Relaxed point defects in PaPt5Al (P4/mmm)

Each is one defect in a periodic cell, named by the atoms that it adds and removes. Nearby atoms may have rearranged, and its site needn't be the most stable one. Unless it was free, the lattice is the bulk crystal's, which may come from another functional.

One Pt vacancy (Al8Pa8Pt39), relaxed in r2SCAN:
55
Lattice="0 -8.2357 7.0908 -8.2357 0 7.0908 -16.4713 -16.4713 14.1816" pbc="T T T"
Al -2.059 -2.059 3.545
Pt -2.044 -4.119 5.053
Pt -4.119 -2.044 5.053
Pt -6.177 -6.177 7.091
Pt -8.234 -10.309 9.129
Pt -4.119 -10.309 9.129
Pt -10.309 -8.234 9.129
Pt -6.177 -8.237 9.121
Pt -8.237 -6.177 9.121
Pt -10.309 -4.119 9.129
Al -10.295 -10.295 10.636
Al -6.177 -10.295 10.636
Al -10.295 -6.177 10.636
Al -6.177 -6.177 10.625
Pt -10.309 -12.355 12.144
Pt -12.355 -10.309 12.144
Pt -8.234 -10.28 12.144
Pt -10.28 -8.234 12.144
Pt -6.177 -8.213 12.145
Pt -8.213 -6.177 12.145
Pt -6.177 -12.352 12.151
Pt -12.352 -6.177 12.151
Pa -16.417 -16.417 14.182
Pa -12.407 -16.417 14.182
Pt -10.309 -14.412 14.182
Pa -16.417 -12.407 14.182
Pa -12.407 -12.407 14.182
Pa -8.249 -12.34 14.182
Pt -14.412 -10.309 14.182
Pt -10.295 -10.295 14.182
Pa -12.34 -8.249 14.182
Pt -16.47 -18.516 16.22
Pt -12.355 -18.516 16.22
Pt -18.516 -16.47 16.22
Pt -14.412 -16.449 16.218
Pt -16.449 -14.412 16.218
Pt -12.376 -14.412 16.218
Pt -18.516 -12.355 16.22
Pt -14.412 -12.376 16.218
Al -14.412 -18.53 17.727
Al -18.53 -14.412 17.727
Al -14.412 -14.412 17.738
Pt -14.412 -20.612 19.236
Pt -16.47 -18.545 19.234
Pt -18.545 -16.47 19.234
Pt -14.412 -16.473 19.242
Pt -20.612 -14.412 19.236
Pt -16.473 -14.412 19.242
Pt -18.516 -22.648 21.272
Pa -20.576 -20.576 21.272
Pt -22.648 -18.516 21.272
Pt -18.53 -18.53 21.272
Pa -16.485 -16.485 21.272
Pt -20.587 -22.648 23.303
Pt -22.648 -20.587 23.303
